Relaxed structures from a DFT study of O2 adsorbed on Rh(111) precovered with 1.9 acac per nm²

They can include metastable forms and reference structures, such as a clean host or a free molecule. Learned potentials proposed many of the starting structures, and made any amorphous part.

A slab (C15H21O8Rh100), relaxed in rev-vdW-DF2 with the first 50 atoms held:
144
Lattice="13.4753 0 0 -6.7377 11.67 0 0 0 25" pbc="T T F"
Rh 0 1.556 6
Rh 2.695 1.556 6
Rh 5.39 1.556 6
Rh 8.085 1.556 6
Rh 10.78 1.556 6
Rh -1.347 3.89 6
Rh 1.348 3.89 6
Rh 4.043 3.89 6
Rh 6.738 3.89 6
Rh 9.433 3.89 6
Rh -2.695 6.224 6
Rh 0 6.224 6
Rh 2.695 6.224 6
Rh 5.39 6.224 6
Rh 8.085 6.224 6
Rh -4.043 8.558 6
Rh -1.347 8.558 6
Rh 1.348 8.558 6
Rh 4.043 8.558 6
Rh 6.738 8.558 6
Rh -5.39 10.892 6
Rh -2.695 10.892 6
Rh 0 10.892 6
Rh 2.695 10.892 6
Rh 5.39 10.892 6
Rh 1.348 0.778 8.2
Rh 4.043 0.778 8.2
Rh 6.738 0.778 8.2
Rh 9.433 0.778 8.2
Rh 12.128 0.778 8.2
Rh 0 3.112 8.2
Rh 2.695 3.112 8.2
Rh 5.39 3.112 8.2
Rh 8.085 3.112 8.2
Rh 10.78 3.112 8.2
Rh -1.347 5.446 8.2
Rh 1.348 5.446 8.2
Rh 4.043 5.446 8.2
Rh 6.738 5.446 8.2
Rh 9.433 5.446 8.2
Rh -2.695 7.78 8.2
Rh 0 7.78 8.2
Rh 2.695 7.78 8.2
Rh 5.39 7.78 8.2
Rh 8.085 7.78 8.2
Rh -4.043 10.114 8.2
Rh -1.347 10.114 8.2
Rh 1.348 10.114 8.2
Rh 4.043 10.114 8.2
Rh 6.738 10.114 8.2
Rh 5.39 0.002 10.347
Rh 1.345 2.324 10.344
Rh 12.126 2.33 10.339
Rh 10.78 4.661 10.348
Rh -4.034 7.003 10.34
Rh 4.027 2.33 10.375
Rh 6.736 2.344 10.367
Rh 9.412 2.313 10.362
Rh 0.014 4.668 10.41
Rh 2.675 4.663 10.376
Rh 5.412 4.687 10.427
Rh 8.087 4.662 10.355
Rh -1.353 6.969 10.403
Rh 1.339 7.004 10.375
Rh 4.048 6.997 10.352
Rh 6.76 7 10.384
Rh -2.693 9.339 10.351
Rh 0.003 9.326 10.354
Rh 2.688 9.315 10.419
Rh 5.392 9.335 10.355
Rh -5.384 9.364 10.371
Rh 4.051 11.647 10.381
Rh -6.733 11.66 10.366
Rh 1.34 11.663 10.412
Rh 2.707 0.003 10.458
Rh -0.049 1.566 12.483
Rh 5.378 1.596 12.501
Rh 10.786 1.561 12.511
Rh -1.353 3.869 12.506
Rh 4.073 3.928 12.511
Rh 9.458 3.866 12.543
Rh 2.683 6.211 12.507
Rh 8.105 6.279 12.529
Rh -4.046 8.586 12.495
Rh -1.377 8.555 12.537
Rh 6.756 8.58 12.543
Rh 2.696 10.882 12.519
Rh -0.004 10.952 12.541
Rh 2.7 1.611 12.64
Rh 8.11 1.56 12.59
Rh 1.363 3.88 12.64
Rh -2.735 6.224 12.582
Rh -0.036 6.215 12.587
Rh 5.385 6.259 12.597
Rh 3.993 8.529 12.551
Rh -5.38 10.897 12.597
Rh -2.654 10.909 12.597
Rh 6.758 3.906 12.697
Rh 1.314 8.559 12.716
Rh 5.387 10.896 12.702
O 9.277 5.894 14.268
O 4.954 7.704 14.275
O -1.216 10.589 14.258
O 2.383 2.149 14.501
O 1.689 3.354 14.503
C 9.084 4.537 14.496
C 6.006 8.58 14.508
C -1.043 9.229 14.491
O 7.864 1.82 14.608
O 0.117 6.499 14.607
C 5.52 9.99 14.646
O -5.768 10.996 14.605
C 7.628 4.216 14.654
C 0.405 8.89 14.665
C 7.123 2.885 14.831
C 6.413 11.103 14.822
C 0.873 7.546 14.857
H 7.031 5.012 15.118
H 1.001 9.685 15.135
H 4.529 10.087 15.113
H -0.3 1.559 15.214
H 5.296 1.786 15.189
H -2.382 4.223 15.232
H -3.065 8.953 15.194
H 2.673 6.424 15.252
H 7.389 7.109 15.305
C 10.058 3.962 15.502
H -1.971 7.571 15.529
C -2.041 8.666 15.48
C 12.717 0.64 15.614
H 11.624 0.748 15.632
C 5.849 2.648 15.601
H 9.956 2.871 15.559
H 5.194 3.529 15.609
C 6.985 8.097 15.555
H 7.821 8.803 15.648
C 2.106 7.271 15.674
H 2.766 8.143 15.748
H 9.843 4.394 16.499
H 6.461 8.035 16.527
H -1.833 9.089 16.481
H 13.086 0.522 16.649
H 6.118 2.389 16.641
H 1.779 6.97 16.685

A slab (C15H21O8Rh100), relaxed in rev-vdW-DF2 with the first 50 atoms held:
144
Lattice="13.4753 0 0 -6.7377 11.67 0 0 0 25" pbc="T T F"
Rh 0 1.556 6
Rh 2.695 1.556 6
Rh 5.39 1.556 6
Rh 8.085 1.556 6
Rh 10.78 1.556 6
Rh -1.347 3.89 6
Rh 1.348 3.89 6
Rh 4.043 3.89 6
Rh 6.738 3.89 6
Rh 9.433 3.89 6
Rh -2.695 6.224 6
Rh 0 6.224 6
Rh 2.695 6.224 6
Rh 5.39 6.224 6
Rh 8.085 6.224 6
Rh -4.043 8.558 6
Rh -1.347 8.558 6
Rh 1.348 8.558 6
Rh 4.043 8.558 6
Rh 6.738 8.558 6
Rh -5.39 10.892 6
Rh -2.695 10.892 6
Rh 0 10.892 6
Rh 2.695 10.892 6
Rh 5.39 10.892 6
Rh 1.348 0.778 8.2
Rh 4.043 0.778 8.2
Rh 6.738 0.778 8.2
Rh 9.433 0.778 8.2
Rh 12.128 0.778 8.2
Rh 0 3.112 8.2
Rh 2.695 3.112 8.2
Rh 5.39 3.112 8.2
Rh 8.085 3.112 8.2
Rh 10.78 3.112 8.2
Rh -1.347 5.446 8.2
Rh 1.348 5.446 8.2
Rh 4.043 5.446 8.2
Rh 6.738 5.446 8.2
Rh 9.433 5.446 8.2
Rh -2.695 7.78 8.2
Rh 0 7.78 8.2
Rh 2.695 7.78 8.2
Rh 5.39 7.78 8.2
Rh 8.085 7.78 8.2
Rh -4.043 10.114 8.2
Rh -1.347 10.114 8.2
Rh 1.348 10.114 8.2
Rh 4.043 10.114 8.2
Rh 6.738 10.114 8.2
Rh 10.782 0.003 10.347
Rh 1.347 6.998 10.348
Rh -2.696 9.345 10.345
Rh 2.703 9.334 10.348
Rh 2.703 0.017 10.421
Rh 8.114 0.002 10.407
Rh -1.351 2.345 10.362
Rh 1.349 2.336 10.353
Rh 4.063 2.325 10.378
Rh 6.739 2.327 10.366
Rh 9.419 2.341 10.395
Rh -2.691 4.673 10.387
Rh -0.004 4.665 10.39
Rh 2.69 4.663 10.357
Rh 5.367 4.664 10.422
Rh 8.087 4.658 10.37
Rh -4.035 6.998 10.362
Rh -1.351 7.029 10.401
Rh 4.062 6.986 10.366
Rh 6.732 6.999 10.367
Rh 0.008 9.345 10.351
Rh 5.393 9.325 10.352
Rh 8.068 9.327 10.382
Rh -1.335 11.668 10.359
Rh 6.721 11.662 10.383
Rh 0.004 1.554 12.507
Rh 10.797 1.565 12.495
Rh 6.734 3.899 12.507
Rh 2.688 6.241 12.515
Rh 8.086 6.226 12.49
Rh 0.029 6.254 12.513
Rh -4.075 8.545 12.501
Rh 1.351 8.54 12.503
Rh 4.029 8.528 12.546
Rh -5.406 10.907 12.524
Rh -2.759 10.852 12.55
Rh 8.099 1.541 12.577
Rh 2.725 1.554 12.589
Rh 4.035 3.848 12.595
Rh -1.33 3.895 12.624
Rh 1.331 3.915 12.585
Rh 9.426 3.909 12.595
Rh -2.71 6.25 12.577
Rh 5.367 6.209 12.601
Rh -1.359 8.594 12.593
Rh 0.037 10.867 12.554
Rh 2.731 10.868 12.587
Rh 5.398 10.948 12.551
Rh 5.427 1.523 12.675
Rh 6.73 8.557 12.689
O 3.099 2.854 14.226
O -1.835 10.031 14.266
O 4.211 10.532 14.281
O 1.87 3.566 14.461
C 4.442 9.18 14.5
C -0.764 10.881 14.503
C 5.537 0.635 14.645
O 7.761 1.534 14.592
O 5.706 6.488 14.609
C 5.904 8.893 14.648
O 9.673 3.888 14.676
O -2.373 6.346 14.667
C 6.476 1.705 14.825
C -1.403 4.149 14.781
C 6.435 7.569 14.815
C 10.835 3.382 14.882
C -1.427 5.585 15.036
H 4.543 0.774 15.093
H 10.131 1.348 15.14
H 6.482 9.708 15.105
H -0.526 3.641 15.198
H 6.592 3.836 15.167
H 8.288 6.503 15.163
H 2.464 8.735 15.242
H 0.441 9.294 15.302
H 11.898 1.564 15.455
C 10.904 2.022 15.536
C 3.512 8.557 15.517
C 0.19 10.337 15.542
C 6.113 2.942 15.603
C 7.719 7.352 15.578
H 3.69 7.476 15.586
H 8.358 8.246 15.58
H 1.11 10.935 15.584
H 5.029 3.097 15.661
H 0.628 5.73 15.681
C -0.359 6.148 15.935
H -0.346 7.242 15.869
H 3.697 9.019 16.506
H -0.302 10.359 16.533
H 10.674 2.174 16.608
H 6.523 2.827 16.623
H 7.459 7.092 16.62
H -0.58 5.854 16.976

A slab (C15H21O8Rh100), relaxed in rev-vdW-DF2 with the first 50 atoms held:
144
Lattice="13.4753 0 0 -6.7377 11.67 0 0 0 25" pbc="T T F"
Rh 0 1.556 6
Rh 2.695 1.556 6
Rh 5.39 1.556 6
Rh 8.085 1.556 6
Rh 10.78 1.556 6
Rh -1.347 3.89 6
Rh 1.348 3.89 6
Rh 4.043 3.89 6
Rh 6.738 3.89 6
Rh 9.433 3.89 6
Rh -2.695 6.224 6
Rh 0 6.224 6
Rh 2.695 6.224 6
Rh 5.39 6.224 6
Rh 8.085 6.224 6
Rh -4.043 8.558 6
Rh -1.347 8.558 6
Rh 1.348 8.558 6
Rh 4.043 8.558 6
Rh 6.738 8.558 6
Rh -5.39 10.892 6
Rh -2.695 10.892 6
Rh 0 10.892 6
Rh 2.695 10.892 6
Rh 5.39 10.892 6
Rh 1.348 0.778 8.2
Rh 4.043 0.778 8.2
Rh 6.738 0.778 8.2
Rh 9.433 0.778 8.2
Rh 12.128 0.778 8.2
Rh 0 3.112 8.2
Rh 2.695 3.112 8.2
Rh 5.39 3.112 8.2
Rh 8.085 3.112 8.2
Rh 10.78 3.112 8.2
Rh -1.347 5.446 8.2
Rh 1.348 5.446 8.2
Rh 4.043 5.446 8.2
Rh 6.738 5.446 8.2
Rh 9.433 5.446 8.2
Rh -2.695 7.78 8.2
Rh 0 7.78 8.2
Rh 2.695 7.78 8.2
Rh 5.39 7.78 8.2
Rh 8.085 7.78 8.2
Rh -4.043 10.114 8.2
Rh -1.347 10.114 8.2
Rh 1.348 10.114 8.2
Rh 4.043 10.114 8.2
Rh 6.738 10.114 8.2
Rh 10.782 0.003 10.347
Rh 1.347 6.998 10.347
Rh -2.697 9.344 10.345
Rh 2.703 9.333 10.348
Rh 2.702 0.017 10.421
Rh 8.114 0.002 10.407
Rh -1.351 2.344 10.362
Rh 1.349 2.336 10.353
Rh 4.063 2.325 10.378
Rh 6.738 2.327 10.366
Rh 9.418 2.341 10.395
Rh -2.691 4.673 10.387
Rh -0.004 4.665 10.39
Rh 2.689 4.663 10.357
Rh 5.367 4.663 10.422
Rh 8.086 4.658 10.37
Rh -4.035 6.997 10.362
Rh -1.352 7.029 10.402
Rh 4.062 6.986 10.366
Rh 6.731 6.999 10.367
Rh 0.007 9.344 10.352
Rh 5.392 9.325 10.352
Rh 8.068 9.326 10.382
Rh -1.336 11.668 10.359
Rh 6.721 11.662 10.383
Rh 0.003 1.553 12.507
Rh 10.796 1.565 12.496
Rh 6.734 3.899 12.507
Rh 2.687 6.24 12.515
Rh 8.086 6.226 12.49
Rh 0.029 6.253 12.513
Rh -4.075 8.545 12.502
Rh 1.35 8.54 12.503
Rh 4.028 8.528 12.546
Rh -5.407 10.906 12.524
Rh -2.759 10.852 12.549
Rh 8.098 1.541 12.577
Rh 2.725 1.553 12.589
Rh 4.035 3.848 12.595
Rh -1.331 3.893 12.62
Rh 1.331 3.914 12.585
Rh 9.425 3.909 12.595
Rh -2.71 6.249 12.578
Rh 5.367 6.209 12.601
Rh -1.359 8.593 12.594
Rh 0.036 10.866 12.555
Rh 2.731 10.868 12.588
Rh 5.397 10.948 12.551
Rh 5.426 1.522 12.676
Rh 6.73 8.557 12.689
O 3.098 2.853 14.226
O -1.837 10.028 14.265
O 4.211 10.532 14.281
O 1.869 3.566 14.461
C 4.442 9.18 14.5
C -0.767 10.879 14.503
C 5.533 0.633 14.645
O 7.757 1.532 14.591
O 5.706 6.488 14.609
C 5.904 8.893 14.648
O 9.656 3.882 14.679
O -2.372 6.329 14.669
C 6.471 1.703 14.823
C -1.42 4.122 14.779
C 6.435 7.569 14.815
C 10.812 3.369 14.895
C -1.424 5.56 15.022
H 4.539 0.772 15.093
H 6.482 9.708 15.105
H 10.087 1.348 15.18
H -0.545 3.608 15.194
H 6.589 3.834 15.167
H 8.286 6.501 15.163
H 2.464 8.738 15.243
H 0.438 9.293 15.304
H 11.859 1.547 15.481
C 3.511 8.559 15.518
C 0.186 10.335 15.544
C 10.87 2.016 15.564
C 6.111 2.94 15.603
H 0.641 5.668 15.65
C 7.718 7.352 15.578
H 3.688 7.477 15.586
H 8.358 8.245 15.579
H 1.104 10.934 15.589
H 5.027 3.095 15.662
H -0.291 7.21 15.801
C -0.333 6.119 15.897
H 3.698 9.019 16.507
H -0.309 10.355 16.533
H 10.651 2.182 16.636
H 6.521 2.824 16.622
H 7.459 7.093 16.62
H -0.557 5.861 16.948

A slab (C15H21O8Rh100), relaxed in rev-vdW-DF2 with the first 50 atoms held:
144
Lattice="13.4753 0 0 -6.7377 11.67 0 0 0 25" pbc="T T F"
Rh 0 1.556 6
Rh 2.695 1.556 6
Rh 5.39 1.556 6
Rh 8.085 1.556 6
Rh 10.78 1.556 6
Rh -1.347 3.89 6
Rh 1.348 3.89 6
Rh 4.043 3.89 6
Rh 6.738 3.89 6
Rh 9.433 3.89 6
Rh -2.695 6.224 6
Rh 0 6.224 6
Rh 2.695 6.224 6
Rh 5.39 6.224 6
Rh 8.085 6.224 6
Rh -4.043 8.558 6
Rh -1.347 8.558 6
Rh 1.348 8.558 6
Rh 4.043 8.558 6
Rh 6.738 8.558 6
Rh -5.39 10.892 6
Rh -2.695 10.892 6
Rh 0 10.892 6
Rh 2.695 10.892 6
Rh 5.39 10.892 6
Rh 1.348 0.778 8.2
Rh 4.043 0.778 8.2
Rh 6.738 0.778 8.2
Rh 9.433 0.778 8.2
Rh 12.128 0.778 8.2
Rh 0 3.112 8.2
Rh 2.695 3.112 8.2
Rh 5.39 3.112 8.2
Rh 8.085 3.112 8.2
Rh 10.78 3.112 8.2
Rh -1.347 5.446 8.2
Rh 1.348 5.446 8.2
Rh 4.043 5.446 8.2
Rh 6.738 5.446 8.2
Rh 9.433 5.446 8.2
Rh -2.695 7.78 8.2
Rh 0 7.78 8.2
Rh 2.695 7.78 8.2
Rh 5.39 7.78 8.2
Rh 8.085 7.78 8.2
Rh -4.043 10.114 8.2
Rh -1.347 10.114 8.2
Rh 1.348 10.114 8.2
Rh 4.043 10.114 8.2
Rh 6.738 10.114 8.2
Rh -2.692 4.673 10.347
Rh 0.004 9.337 10.333
Rh 2.699 9.334 10.346
Rh 5.384 9.331 10.343
Rh 5.391 0.025 10.431
Rh 10.776 0.017 10.373
Rh 1.35 2.342 10.359
Rh 4.035 2.33 10.371
Rh 6.742 2.338 10.354
Rh 9.43 2.332 10.359
Rh 12.125 2.336 10.354
Rh -0.018 4.676 10.405
Rh 2.713 4.676 10.406
Rh 5.399 4.668 10.354
Rh 8.107 4.679 10.398
Rh -1.339 7.011 10.386
Rh 1.355 6.99 10.367
Rh 4.057 6.983 10.409
Rh 6.738 6.993 10.37
Rh 9.422 7.003 10.385
Rh -5.394 9.343 10.366
Rh -2.692 9.35 10.378
Rh -6.735 11.669 10.359
Rh -4.047 11.666 10.383
Rh 1.33 11.661 10.379
Rh 8.069 1.523 12.514
Rh -0.035 1.556 12.489
Rh 3.996 3.846 12.546
Rh 1.302 3.875 12.499
Rh 6.773 3.878 12.524
Rh -2.686 6.261 12.517
Rh -4.06 8.549 12.507
Rh -1.355 8.574 12.53
Rh 1.398 8.558 12.539
Rh 4.047 8.575 12.511
Rh 6.713 8.582 12.508
Rh 2.709 10.898 12.515
Rh 5.37 10.882 12.508
Rh 2.642 1.544 12.575
Rh 10.765 1.531 12.613
Rh 5.396 1.589 12.599
Rh -1.38 3.918 12.592
Rh 9.457 3.918 12.584
Rh 2.698 6.217 12.586
Rh 8.091 6.234 12.608
Rh -5.43 10.875 12.649
Rh -2.721 10.914 12.556
Rh 0.021 10.854 12.611
Rh 0.016 6.244 12.72
Rh 5.404 6.215 12.697
O 4.965 2.971 14.246
O 10.757 3.638 14.221
O -0.461 9.438 14.254
O 10.722 2.218 14.468
C 6.021 3.843 14.484
C 0.624 8.604 14.487
C 5.516 5.237 14.636
O 2.384 6.213 14.627
O 7.662 6.362 14.623
O 2.289 1.484 14.653
C 0.178 7.184 14.664
O -2.791 10.821 14.652
C 6.352 6.388 14.814
C -5.181 10.851 14.807
C 1.379 0.624 14.925
C 1.09 6.093 14.854
H 4.5 5.31 15.048
C -3.866 10.254 15.014
H -0.809 7.073 15.134
H -0.255 2.032 15.155
H 7.369 2.309 15.196
H 6.165 8.509 15.176
H 1.889 10.199 15.22
H 1.205 3.988 15.286
H 7.479 10.275 15.255
C 7.032 3.319 15.478
H 7.903 3.986 15.535
H -4.516 8.247 15.523
C 1.597 9.174 15.498
C 0.137 1.118 15.625
H -0.402 4.72 15.646
C 5.829 7.555 15.616
H 2.494 8.545 15.565
H 12.815 0.364 15.654
C 0.684 4.885 15.658
H 4.732 7.553 15.663
H -2.765 8.588 15.786
C -3.779 9.001 15.846
H 6.556 3.256 16.474
H 1.106 9.21 16.489
H 6.236 7.488 16.64
H 0.423 1.377 16.661
H 1.012 5.044 16.702
H -4.006 9.255 16.897

A slab (C15H21O8Rh100), relaxed in rev-vdW-DF2 with the first 50 atoms held:
144
Lattice="13.4753 0 0 -6.7377 11.67 0 0 0 25" pbc="T T F"
Rh 0 1.556 6
Rh 2.695 1.556 6
Rh 5.39 1.556 6
Rh 8.085 1.556 6
Rh 10.78 1.556 6
Rh -1.347 3.89 6
Rh 1.348 3.89 6
Rh 4.043 3.89 6
Rh 6.738 3.89 6
Rh 9.433 3.89 6
Rh -2.695 6.224 6
Rh 0 6.224 6
Rh 2.695 6.224 6
Rh 5.39 6.224 6
Rh 8.085 6.224 6
Rh -4.043 8.558 6
Rh -1.347 8.558 6
Rh 1.348 8.558 6
Rh 4.043 8.558 6
Rh 6.738 8.558 6
Rh -5.39 10.892 6
Rh -2.695 10.892 6
Rh 0 10.892 6
Rh 2.695 10.892 6
Rh 5.39 10.892 6
Rh 1.348 0.778 8.2
Rh 4.043 0.778 8.2
Rh 6.738 0.778 8.2
Rh 9.433 0.778 8.2
Rh 12.128 0.778 8.2
Rh 0 3.112 8.2
Rh 2.695 3.112 8.2
Rh 5.39 3.112 8.2
Rh 8.085 3.112 8.2
Rh 10.78 3.112 8.2
Rh -1.347 5.446 8.2
Rh 1.348 5.446 8.2
Rh 4.043 5.446 8.2
Rh 6.738 5.446 8.2
Rh 9.433 5.446 8.2
Rh -2.695 7.78 8.2
Rh 0 7.78 8.2
Rh 2.695 7.78 8.2
Rh 5.39 7.78 8.2
Rh 8.085 7.78 8.2
Rh -4.043 10.114 8.2
Rh -1.347 10.114 8.2
Rh 1.348 10.114 8.2
Rh 4.043 10.114 8.2
Rh 6.738 10.114 8.2
Rh 8.087 -0.001 10.348
Rh 9.435 2.337 10.345
Rh 2.697 4.662 10.346
Rh 6.743 7.003 10.35
Rh 0.005 9.334 10.34
Rh 2.697 0.001 10.355
Rh 5.394 0.024 10.37
Rh 1.357 2.313 10.383
Rh 4.047 2.325 10.369
Rh 6.752 2.325 10.438
Rh 12.122 2.329 10.411
Rh -0.018 4.648 10.362
Rh -2.695 4.68 10.372
Rh 5.398 4.656 10.357
Rh 8.087 4.671 10.356
Rh -1.352 6.994 10.358
Rh 1.349 6.994 10.35
Rh 4.062 7.003 10.412
Rh -5.382 9.335 10.351
Rh -2.682 9.325 10.388
Rh 2.69 9.304 10.401
Rh 5.382 9.341 10.371
Rh 4.046 11.662 10.353
Rh 6.732 11.652 10.419
Rh -4.037 7.01 10.478
Rh 0.003 1.551 12.52
Rh 10.774 1.619 12.54
Rh 1.357 3.899 12.513
Rh 4.014 3.916 12.501
Rh 9.421 3.926 12.494
Rh 0.025 6.203 12.544
Rh 2.701 6.204 12.509
Rh -1.331 8.615 12.53
Rh 6.721 8.582 12.495
Rh -2.678 10.918 12.545
Rh -0.004 10.918 12.493
Rh 2.666 10.894 12.537
Rh 5.402 1.561 12.59
Rh 8.123 1.573 12.588
Rh -1.323 3.897 12.59
Rh 6.731 3.897 12.599
Rh 5.4 6.262 12.593
Rh 8.045 6.264 12.601
Rh -4.054 8.6 12.598
Rh 1.307 8.562 12.583
Rh 3.999 8.552 12.588
Rh -5.435 10.879 12.552
Rh 2.696 1.571 12.704
Rh -2.685 6.236 12.696
Rh 5.352 10.902 12.713
O 6.714 5.976 14.228
O 9.565 1.26 14.258
O -0.162 8.23 14.268
O -4.481 10.061 14.281
O 6.683 4.557 14.459
C -0.35 6.873 14.496
C -3.424 10.93 14.512
C 3.001 11.571 14.492
O 5.037 1.662 14.605
O -1.557 4.151 14.609
O 4.166 8.842 14.609
C 2.841 0.675 14.652
C -1.805 6.545 14.655
C 4.45 11.233 14.665
C 3.746 1.777 14.831
C -2.3 5.211 14.84
C 4.919 9.891 14.859
H 11.782 0.36 15.134
H 1.852 0.78 15.121
H -2.406 7.338 15.119
H 3.81 3.898 15.222
H 9.346 4.116 15.201
H 1.659 6.569 15.235
H 0.979 11.298 15.194
H 6.716 8.766 15.262
H -2.059 9.443 15.309
C 0.624 6.303 15.504
H 2.07 9.913 15.527
C 2.003 11.008 15.48
C 3.327 2.991 15.621
H 2.237 3.121 15.631
C 9.909 4.968 15.618
H 0.528 5.21 15.558
H 9.258 5.851 15.647
C -2.446 10.438 15.557
H -1.599 11.132 15.642
C 6.153 9.618 15.676
H 6.815 10.49 15.74
H 0.405 6.731 16.5
H -2.966 10.388 16.532
H 2.212 11.428 16.481
H 3.686 2.864 16.658
H 10.19 4.691 16.65
H 5.827 9.331 16.692
